Relaxed crystal structures

Fe3InTe3 (P21/m), relaxed in r2SCAN:
{"group": "P2_1/m", "cell": {"a": 9.123, "b": 4.26, "c": 9.476, "beta": 117.92}, "sites": [["Fe", "2e", 0.0295, 0.25, 0.3406], ["Fe", "2e", 0.1488, 0.25, 0.6921], ["Fe", "2e", 0.8649, 0.25, 0.4795], ["In", "2e", 0.378, 0.25, 0.1859], ["Te", "2e", 0.3595, 0.25, 0.5667], ["Te", "2e", 0.6984, 0.25, 0.1225], ["Te", "2e", 0.9158, 0.25, 0.7992]]}

Mn4FeSb4 (C2/m), relaxed in r2SCAN:
{"group": "C2/m", "cell": {"a": 13.739, "b": 3.888, "c": 9.134, "beta": 130.45}, "sites": [["Mn", "4i", 0.3101, 0, 0.6844], ["Mn", "4i", 0.4133, 0, 0.0875], ["Fe", "2a", 0, 0, 0], ["Sb", "4i", 0.0615, 0, 0.3538], ["Sb", "4i", 0.2547, 0, 0.1788]]}

Fe4SiSb2 (I4/mcm), relaxed in r2SCAN:
{"group": "I4/mcm", "cell": {"a": 9.768, "c": 4.497}, "sites": [["Fe", "16k", 0.0776, 0.2008, 0], ["Si", "4a", 0, 0, 0.25], ["Sb", "8h", 0.1499, 0.6499, 0]]}

MnFe4As4 (I4/m), relaxed in r2SCAN:
{"group": "I4/m", "cell": {"a": 9.167, "c": 3.177}, "sites": [["Mn", "2a", 0, 0, 0], ["Fe", "8h", 0.2932, 0.3796, 0], ["As", "8h", 0.0614, 0.2722, 0]]}

FeCo4As4 (I4/m), relaxed in r2SCAN:
{"group": "I4/m", "cell": {"a": 9.407, "c": 3.007}, "sites": [["Fe", "2a", 0, 0, 0], ["Co", "8h", 0.3065, 0.4249, 0], ["As", "8h", 0.1032, 0.2691, 0]]}

LiFe5As4 (C2/m), relaxed in r2SCAN:
{"group": "C2/m", "cell": {"a": 13.234, "b": 3.223, "c": 9.101, "beta": 133.14}, "sites": [["Li", "2a", 0, 0, 0], ["Fe", "2d", 0, 0.5, 0.5], ["Fe", "4i", 0.101, 0, 0.4028], ["Fe", "4i", 0.1939, 0, 0.8054], ["As", "4i", 0.2457, 0, 0.3246], ["As", "4i", 0.4256, 0, 0.1507]]}
